Relaxed structures: Fm-3m RbCl(110) on C2/c Y2SiO5(20-1)

4 cells of RbCl(110) on 2 of Y2SiO5(20-1), with [001] along [010]; the film is strained by +2.3% and −3.6% in the plane and +1.8% along its normal. The learned potential PET-MAD placed the film on the substrate, for up to three pairs of terminations. DFT then relaxed up to 6 Å on each side of the interface, with the rest of the substrate held and the rest of the film rigid, and the same atoms of each slab alone.

The interface (32 Cl, 120 O, 32 Rb, 24 Si and 48 Y atoms), relaxed in r2SCAN+rVV10:
256
Lattice="6.704 0 0 0 17.875 0 0 0 51.84" pbc="T T F"
O 3.131 0.918 6.582
O 6.483 9.856 6.582
O 0.349 5.807 7.133
O 3.701 14.744 7.133
Y 4.958 5.235 7.52
O 4.934 7.508 7.538
Y 1.606 14.173 7.52
O 1.582 16.445 7.538
O 3.585 3.387 7.615
O 0.233 12.325 7.615
Si 2.755 1.951 7.734
Y 0.362 7.988 7.709
Si 6.107 10.889 7.734
Y 3.714 16.925 7.709
O 2.525 8.719 7.957
O 5.877 17.656 7.957
O 1.224 2.347 8.206
O 4.576 11.284 8.206
Si 3.66 7.705 8.529
Si 0.308 16.643 8.529
Y 5.622 1.935 8.601
O 3.182 6.132 8.552
Y 2.27 10.873 8.601
O 6.534 15.07 8.552
Y 1.448 4.76 8.688
Y 4.8 13.697 8.688
O 3.427 1.187 9.065
O 5.942 4.146 9.07
O 0.075 10.125 9.065
O 2.59 13.084 9.07
O 0.807 6.858 9.686
O 4.159 15.795 9.686
O 4.192 8.215 9.972
O 0.84 17.152 9.972
O 6.092 1.834 10.635
O 2.74 10.772 10.635
Y 1.714 1.258 10.779
Y 5.066 10.195 10.779
O 1.453 3.858 10.959
O 4.805 12.796 10.959
Si 0.591 7.222 11.239
Si 3.943 16.159 11.239
Y 5.89 4.036 11.305
Y 2.538 12.974 11.305
O 3.839 4.965 11.406
O 0.487 13.903 11.406
O 6.633 8.68 11.515
O 3.281 17.618 11.515
O 3.361 2.421 11.862
O 6.266 6.15 11.892
O 0.009 11.358 11.862
O 2.914 15.087 11.892
Si 2.741 3.924 11.995
Y 4.201 7.116 11.981
Si 6.093 12.862 11.995
Y 0.849 16.053 11.981
O 1.938 7.293 12.191
O 5.29 16.231 12.191
Y 5.062 0.92 12.383
Y 1.71 9.857 12.383
O 0.649 0.375 12.591
O 4.001 9.313 12.591
O 5.722 2.968 13.256
O 2.37 11.906 13.256
O 2.37 4.363 13.503
O 5.722 13.301 13.503
O 4.001 6.956 14.168
O 0.649 15.894 14.168
Y 1.71 6.412 14.376
Y 5.062 15.349 14.376
O 5.29 0.038 14.568
O 1.938 8.976 14.568
Y 0.849 0.216 14.778
Si 6.093 3.407 14.763
Y 4.201 9.153 14.778
Si 2.741 12.345 14.763
O 2.914 1.182 14.867
O 0.009 4.911 14.897
O 6.266 10.119 14.867
O 3.361 13.848 14.897
O 0.438 2.356 15.432
O 6.695 7.564 15.401
O 3.79 11.293 15.432
O 3.344 16.502 15.401
Si 3.963 0.131 15.535
Y 2.503 3.322 15.52
Si 0.611 9.068 15.535
Y 5.855 12.259 15.52
O 4.766 3.5 15.73
O 1.414 12.437 15.73
Y 4.994 6.064 15.922
Y 1.642 15.001 15.922
O 2.703 5.519 16.13
O 6.055 14.457 16.13
O 4.334 8.112 16.795
O 0.982 17.049 16.795
O 4.334 0.57 17.043
O 0.982 9.507 17.043
O 2.703 3.162 17.707
O 6.055 12.1 17.707
Y 4.994 2.618 17.915
Y 1.642 11.555 17.915
O 4.766 5.182 18.107
O 1.414 14.119 18.107
Y 2.503 5.36 18.317
Si 3.963 8.551 18.303
Y 5.855 14.297 18.317
Si 0.611 17.488 18.303
O 6.695 1.117 18.436
O 0.438 6.325 18.406
O 3.344 10.054 18.436
O 3.79 15.263 18.406
O 0.009 3.771 18.941
O 3.361 12.708 18.941
O 2.914 7.5 18.971
O 6.266 16.437 18.971
Si 6.093 5.274 19.074
Y 0.849 8.466 19.059
Si 2.741 14.212 19.074
Y 4.201 17.403 19.059
O 5.29 8.643 19.269
O 1.938 17.581 19.269
Y 1.71 2.27 19.461
Y 5.062 11.207 19.461
O 4.001 1.725 19.669
O 0.649 10.663 19.669
O 2.37 4.318 20.334
O 5.722 13.255 20.334
O 5.722 5.713 20.582
O 2.37 14.651 20.582
O 0.649 8.306 21.247
O 4.001 17.244 21.247
Y 5.062 7.761 21.455
Y 1.71 16.699 21.455
O 1.938 1.388 21.647
O 5.29 10.326 21.647
Si 2.792 4.767 21.826
Y 0.879 10.466 21.849
Y 4.199 1.559 21.86
O 3.379 6.275 21.925
O 2.924 11.536 21.921
Si 6.072 13.665 21.858
O 6.288 2.471 21.975
O 0.023 15.161 22.011
O 3.24 8.977 22.251
O 3.869 3.724 22.455
Y 5.953 4.627 22.524
O 0.428 12.615 22.502
Si 3.927 10.422 22.57
Y 2.454 13.62 22.589
O 0.043 17.805 22.566
Si 0.644 1.445 22.666
O 1.495 4.837 22.838
O 4.734 13.775 22.813
Y 1.731 7.433 23.038
Y 5.009 16.331 23.015
O 6.11 6.821 23.164
O 2.678 15.857 23.225
O 4.312 0.519 23.878
O 0.925 9.39 23.854
O 4.16 10.744 24.132
O 1.004 1.882 24.176
O 6.078 4.521 24.741
O 3.556 7.618 24.765
O 2.597 13.58 24.829
Y 1.695 3.994 25.025
Y 4.859 12.813 25.032
Y 5.682 6.707 25.202
O 4.751 15.521 25.156
Si 0.426 9.835 25.327
O 6.531 11.352 25.339
Y 2.481 15.752 25.316
Si 3.948 1.028 25.368
O 3.4 2.569 25.437
O 1.312 6.409 25.426
O 6.016 8.783 25.863
O 0.423 16.537 25.896
O 2.855 0.022 26.043
O 3.594 5.312 26.043
Si 2.815 6.785 25.983
O 6.601 13.972 26.048
Y 3.93 9.697 26.222
Y 0.759 0.915 26.266
O 5.275 1.204 26.313
O 1.712 10.057 26.308
Y 1.561 12.367 26.346
Si 5.94 15.464 26.34
Y 5.229 3.527 26.412
O 0.681 3.084 26.697
O 3.739 11.883 26.655
O 3.044 7.683 27.276
O 5.264 15.636 27.762
Cl 5.541 4.878 28.727
Rb 2.197 4.776 28.813
Cl 5.196 9.707 28.833
Rb 4.031 17.836 28.816
Cl 0.737 0.474 28.935
Cl 1.119 13.037 28.894
Rb 4.394 13.27 29.008
Rb 1.831 9.298 29.109
Rb 0.05 15.747 30.751
Cl 3.141 2.545 31.055
Rb 5.63 7.085 31.089
Rb 6.429 2.514 31.2
Cl 2.301 6.904 31.212
Cl 3.366 15.774 31.16
Rb 6.393 11.389 31.34
Cl 3.051 11.35 31.363
Rb 2.947 0.225 33.497
Cl 6.299 0.225 33.497
Rb 2.947 4.694 33.497
Cl 6.299 4.694 33.497
Rb 2.947 9.162 33.497
Cl 6.299 9.162 33.497
Rb 2.947 13.631 33.497
Cl 6.299 13.631 33.497
Cl 2.947 2.459 35.855
Rb 6.299 2.459 35.855
Cl 2.947 6.928 35.855
Rb 6.299 6.928 35.855
Cl 2.947 11.397 35.855
Rb 6.299 11.397 35.855
Cl 2.947 15.866 35.855
Rb 6.299 15.866 35.855
Rb 2.947 0.225 38.213
Cl 6.299 0.225 38.213
Rb 2.947 4.694 38.213
Cl 6.299 4.694 38.213
Rb 2.947 9.162 38.213
Cl 6.299 9.162 38.213
Rb 2.947 13.631 38.213
Cl 6.299 13.631 38.213
Cl 2.947 2.459 40.571
Rb 6.299 2.459 40.571
Cl 2.947 6.928 40.571
Rb 6.299 6.928 40.571
Cl 2.947 11.397 40.571
Rb 6.299 11.397 40.571
Cl 2.947 15.866 40.571
Rb 6.299 15.866 40.571
Rb 2.956 0.226 42.965
Cl 6.302 0.227 42.989
Rb 2.956 4.695 42.965
Cl 6.302 4.695 42.989
Rb 2.956 9.164 42.965
Cl 6.302 9.164 42.989
Rb 2.956 13.633 42.965
Cl 6.302 13.633 42.989
Cl 2.944 2.464 45.242
Rb 6.296 2.457 45.228
Cl 2.944 6.933 45.242
Rb 6.296 6.926 45.228
Cl 2.944 11.401 45.242
Rb 6.296 11.394 45.228
Cl 2.944 15.87 45.242
Rb 6.296 15.863 45.228

The strained slab of Fm-3m RbCl(110) alone (32 Cl and 32 Rb atoms), relaxed in r2SCAN+rVV10:
64
Lattice="6.704 0 0 0 17.875 0 0 0 30.24" pbc="T T F"
Rb 2.734 0.228 6.936
Cl 6.09 0.228 6.911
Rb 3.115 4.705 6.939
Cl 6.474 4.704 6.906
Rb 2.717 9.167 6.937
Cl 6.081 9.166 6.906
Rb 3.14 13.638 6.938
Cl 6.486 13.642 6.907
Cl 2.937 2.468 9.178
Rb 6.291 2.463 9.18
Cl 2.934 6.938 9.182
Rb 6.287 6.93 9.182
Cl 2.935 11.406 9.179
Rb 6.289 11.4 9.171
Cl 2.938 15.875 9.181
Rb 6.3 15.869 9.188
Rb 2.944 0.23 11.589
Cl 6.296 0.23 11.589
Rb 2.944 4.699 11.589
Cl 6.296 4.699 11.589
Rb 2.944 9.167 11.589
Cl 6.296 9.167 11.589
Rb 2.944 13.636 11.589
Cl 6.296 13.636 11.589
Cl 2.944 2.464 13.947
Rb 6.296 2.464 13.947
Cl 2.944 6.933 13.947
Rb 6.296 6.933 13.947
Cl 2.944 11.402 13.947
Rb 6.296 11.402 13.947
Cl 2.944 15.87 13.947
Rb 6.296 15.87 13.947
Rb 2.944 0.23 16.305
Cl 6.296 0.23 16.305
Rb 2.944 4.699 16.305
Cl 6.296 4.699 16.305
Rb 2.944 9.167 16.305
Cl 6.296 9.167 16.305
Rb 2.944 13.636 16.305
Cl 6.296 13.636 16.305
Cl 2.944 2.464 18.663
Rb 6.296 2.464 18.663
Cl 2.944 6.933 18.663
Rb 6.296 6.933 18.663
Cl 2.944 11.402 18.663
Rb 6.296 11.402 18.663
Cl 2.944 15.87 18.663
Rb 6.296 15.87 18.663
Rb 2.952 0.231 21.058
Cl 6.299 0.232 21.081
Rb 2.952 4.7 21.058
Cl 6.299 4.7 21.081
Rb 2.952 9.169 21.058
Cl 6.299 9.169 21.081
Rb 2.952 13.638 21.058
Cl 6.299 13.638 21.081
Cl 2.941 2.469 23.334
Rb 6.293 2.462 23.32
Cl 2.941 6.938 23.334
Rb 6.293 6.931 23.32
Cl 2.941 11.406 23.334
Rb 6.293 11.399 23.32
Cl 2.941 15.875 23.334
Rb 6.293 15.868 23.32
